Relaxed structures: P-4m2 HgCdTe2(001) [zincblende (100)] on P6222 CrSi2(10-10)

4 cells of HgCdTe2(001) on 3 of CrSi2(10-10), with [1-10] along [0001]; the film is strained by +0.4% and −3.2% in the plane and +2.1% along its normal. The learned potential PET-MAD placed the film on the substrate, for up to three pairs of terminations. DFT then relaxed up to 6 Å on each side of the interface, with the rest of the substrate held and the rest of the film rigid, and the same atoms of each slab alone.

The interface (16 Cd, 54 Cr, 16 Hg, 108 Si and 32 Te atoms), relaxed in r2SCAN+rVV10:
226
Lattice="0 6.3101 0 -13.0823 0 0 0 0 61.44" pbc="T T F"
Cr -11.972 0.028 6.776
Cr -7.612 0.028 6.776
Cr -3.251 0.028 6.776
Si -10.937 2.088 7.183
Si -6.576 2.088 7.183
Si -2.215 2.088 7.183
Si -9.769 0.008 7.722
Si -5.408 0.008 7.722
Si -1.047 0.008 7.722
Si -12.19 4.188 7.682
Si -7.829 4.188 7.682
Si -3.469 4.188 7.682
Cr -8.744 2.137 8.537
Cr -4.384 2.137 8.537
Cr -0.023 2.137 8.537
Si -11.957 6.266 9.08
Si -7.596 6.266 9.08
Si -3.236 6.266 9.08
Si -9.841 4.228 9.155
Si -5.481 4.228 9.155
Si -1.12 4.228 9.155
Si -10.911 2.101 9.695
Si -6.55 2.101 9.695
Si -2.189 2.101 9.695
Cr -11.994 4.21 10.429
Cr -7.633 4.21 10.429
Cr -3.273 4.21 10.429
Cr -9.805 6.309 10.411
Cr -5.445 6.309 10.411
Cr -1.084 6.309 10.411
Si -8.727 2.105 11.006
Si -4.366 2.105 11.006
Si -0.005 2.105 11.006
Si -11.998 0.006 11.629
Si -7.638 0.006 11.629
Si -3.277 0.006 11.629
Si -9.803 4.206 11.652
Si -5.443 4.206 11.652
Si -1.082 4.206 11.652
Cr -10.902 2.103 12.28
Cr -6.541 2.103 12.28
Cr -2.18 2.103 12.28
Si -9.809 0 12.907
Si -5.448 0 12.907
Si -1.087 0 12.907
Si -11.995 4.207 12.907
Si -7.635 4.207 12.907
Si -3.274 4.207 12.907
Si -8.722 2.103 13.535
Si -4.361 2.103 13.535
Si 0 2.103 13.535
Cr -11.992 0 14.168
Cr -7.631 0 14.168
Cr -3.271 0 14.168
Cr -9.812 4.207 14.168
Cr -5.451 4.207 14.168
Cr -1.09 4.207 14.168
Si -10.902 2.103 14.801
Si -6.541 2.103 14.801
Si -2.18 2.103 14.801
Si -9.815 0 15.429
Si -5.454 0 15.429
Si -1.093 0 15.429
Si -11.989 4.207 15.429
Si -7.628 4.207 15.429
Si -3.267 4.207 15.429
Cr -8.722 2.103 16.056
Cr -4.361 2.103 16.056
Cr 0 2.103 16.056
Si -11.989 0 16.684
Si -7.628 0 16.684
Si -3.267 0 16.684
Si -9.815 4.207 16.684
Si -5.454 4.207 16.684
Si -1.093 4.207 16.684
Si -10.902 2.103 17.311
Si -6.541 2.103 17.311
Si -2.18 2.103 17.311
Cr -9.812 0 17.945
Cr -5.451 0 17.945
Cr -1.09 0 17.945
Cr -11.992 4.207 17.945
Cr -7.631 4.207 17.945
Cr -3.271 4.207 17.945
Si -8.722 2.103 18.578
Si -4.361 2.103 18.578
Si 0 2.103 18.578
Si -11.995 0 19.205
Si -7.635 0 19.205
Si -3.274 0 19.205
Si -9.809 4.207 19.205
Si -5.448 4.207 19.205
Si -1.087 4.207 19.205
Cr -10.902 2.103 19.833
Cr -6.541 2.103 19.833
Cr -2.18 2.103 19.833
Si -9.809 0 20.46
Si -5.448 0 20.46
Si -1.087 0 20.46
Si -11.995 4.207 20.46
Si -7.635 4.207 20.46
Si -3.274 4.207 20.46
Si -8.722 2.103 21.088
Si -4.361 2.103 21.088
Si 0 2.103 21.088
Cr -11.992 0 21.721
Cr -7.631 0 21.721
Cr -3.271 0 21.721
Cr -9.812 4.207 21.721
Cr -5.451 4.207 21.721
Cr -1.09 4.207 21.721
Si -10.902 2.103 22.354
Si -6.541 2.103 22.354
Si -2.18 2.103 22.354
Si -9.815 0 22.982
Si -5.454 0 22.982
Si -1.093 0 22.982
Si -11.989 4.207 22.982
Si -7.628 4.207 22.982
Si -3.267 4.207 22.982
Cr -13.08 2.106 23.601
Cr -8.719 2.106 23.611
Cr -4.362 2.107 23.603
Si -11.988 0 24.24
Si -9.816 4.205 24.243
Si -5.456 4.202 24.243
Si -1.089 4.201 24.228
Si -3.267 6.308 24.231
Si -7.629 6.304 24.255
Si -10.907 2.102 24.869
Si -6.549 2.096 24.887
Si -2.172 2.098 24.862
Cr -11.998 4.207 25.481
Cr -7.627 4.208 25.525
Cr -3.269 4.212 25.486
Cr -9.804 6.302 25.495
Cr -5.454 6.294 25.492
Cr -1.085 6.299 25.468
Si -8.725 2.098 26.136
Si -4.355 2.093 26.096
Si -13.078 2.109 26.17
Si -3.265 6.297 26.729
Si -9.801 4.214 26.786
Si -5.461 4.177 26.783
Si -1.11 4.204 26.768
Si -12.011 6.3 26.76
Si -7.659 6.287 26.788
Cr -10.924 2.103 27.319
Cr -2.205 2.082 27.276
Cr -6.565 2.054 27.375
Si -12.032 4.157 28.041
Si -1.049 6.303 28.04
Si -3.243 4.202 28.087
Si -5.459 6.245 28.067
Si -9.89 6.29 28.112
Si -7.616 4.227 28.244
Si -4.351 2.108 28.528
Si -8.86 2.152 28.593
Si -0.049 2.117 28.691
Cr -9.971 4.207 29.192
Cr -5.374 4.165 29.216
Cr -1.154 4.207 29.212
Hg -6.504 2.061 30.438
Hg -2.353 0.025 30.496
Te -11.994 5.237 30.786
Te -3.066 2.954 31.078
Te -9.328 2.618 31.248
Te -6.082 5.662 31.296
Cd -0.793 4.007 32.533
Cd -11.008 0.776 32.68
Cd -4.148 0.758 32.836
Cd -7.577 4.045 33.026
Te -12.477 2.421 34.397
Te -2.474 5.487 34.409
Te -5.848 2.379 34.457
Te -9.284 5.692 34.474
Hg -7.539 0.859 36.109
Hg -0.998 0.859 36.109
Hg -10.81 4.014 36.109
Hg -4.269 4.014 36.109
Te -9.175 2.436 37.79
Te -2.634 2.436 37.79
Te -12.445 5.591 37.79
Te -5.904 5.591 37.79
Cd -10.81 0.859 39.457
Cd -4.269 0.859 39.457
Cd -7.539 4.014 39.457
Cd -0.998 4.014 39.457
Te -12.445 2.436 41.124
Te -5.904 2.436 41.124
Te -9.175 5.591 41.124
Te -2.634 5.591 41.124
Hg -7.539 0.859 42.805
Hg -0.998 0.859 42.805
Hg -10.81 4.014 42.805
Hg -4.269 4.014 42.805
Te -9.175 2.436 44.486
Te -2.634 2.436 44.486
Te -12.445 5.591 44.486
Te -5.904 5.591 44.486
Cd -10.81 0.859 46.153
Cd -4.269 0.859 46.153
Cd -7.539 4.014 46.153
Cd -0.998 4.014 46.153
Te -12.445 2.436 47.82
Te -5.904 2.436 47.82
Te -9.175 5.591 47.82
Te -2.634 5.591 47.82
Hg -7.539 0.859 49.501
Hg -0.998 0.859 49.501
Hg -10.81 4.014 49.501
Hg -4.269 4.014 49.501
Te -9.183 2.45 51.179
Te -2.642 2.45 51.179
Te -12.443 5.577 51.18
Te -5.902 5.577 51.18
Cd -10.82 0.867 52.836
Cd -4.279 0.867 52.836
Cd -7.55 4.021 52.858
Cd -1.009 4.021 52.858
Te -12.698 2.182 54.577
Te -6.157 2.182 54.577
Te -8.933 5.867 54.572
Te -2.392 5.867 54.572
Hg -10.812 4.022 54.697
Hg -4.271 4.022 54.697

The strained slab of P-4m2 HgCdTe2(001) [zincblende (100)] alone (16 Cd, 16 Hg and 32 Te atoms), relaxed in r2SCAN+rVV10:
64
Lattice="0 6.3101 0 -13.0823 0 0 0 0 38.4" pbc="T T F"
Hg -7.527 0.857 7.311
Hg -0.986 0.857 7.311
Te -9.404 2.703 7.433
Te -2.862 2.703 7.433
Te -12.181 5.33 7.423
Te -5.64 5.329 7.423
Cd -10.792 0.859 9.142
Cd -4.251 0.859 9.142
Cd -7.516 4.018 9.167
Cd -0.975 4.018 9.168
Te -12.431 2.423 10.824
Te -5.889 2.423 10.824
Te -9.152 5.605 10.822
Te -2.611 5.606 10.823
Hg -7.525 0.864 12.502
Hg -0.984 0.864 12.502
Hg -10.796 4.019 12.502
Hg -4.254 4.019 12.502
Te -9.16 2.441 14.183
Te -2.619 2.441 14.183
Te -12.431 5.596 14.183
Te -5.89 5.596 14.183
Cd -10.796 0.864 15.85
Cd -4.254 0.864 15.85
Cd -7.525 4.019 15.85
Cd -0.984 4.019 15.85
Te -12.431 2.441 17.517
Te -5.89 2.441 17.517
Te -9.16 5.596 17.517
Te -2.619 5.596 17.517
Hg -7.525 0.864 19.198
Hg -0.984 0.864 19.198
Hg -10.796 4.019 19.198
Hg -4.254 4.019 19.198
Te -9.16 2.441 20.879
Te -2.619 2.441 20.879
Te -12.431 5.596 20.879
Te -5.89 5.596 20.879
Cd -10.796 0.864 22.546
Cd -4.254 0.864 22.546
Cd -7.525 4.019 22.546
Cd -0.984 4.019 22.546
Te -12.431 2.441 24.212
Te -5.89 2.441 24.212
Te -9.16 5.596 24.212
Te -2.619 5.596 24.212
Hg -7.525 0.864 25.893
Hg -0.984 0.864 25.893
Hg -10.796 4.019 25.893
Hg -4.254 4.019 25.893
Te -9.168 2.455 27.572
Te -2.627 2.455 27.572
Te -12.428 5.582 27.573
Te -5.887 5.582 27.573
Cd -10.806 0.872 29.229
Cd -4.264 0.872 29.229
Cd -7.535 4.026 29.251
Cd -0.994 4.026 29.251
Te -12.684 2.187 30.97
Te -6.143 2.187 30.97
Te -8.918 5.872 30.964
Te -2.377 5.872 30.964
Hg -10.798 4.027 31.089
Hg -4.256 4.027 31.089
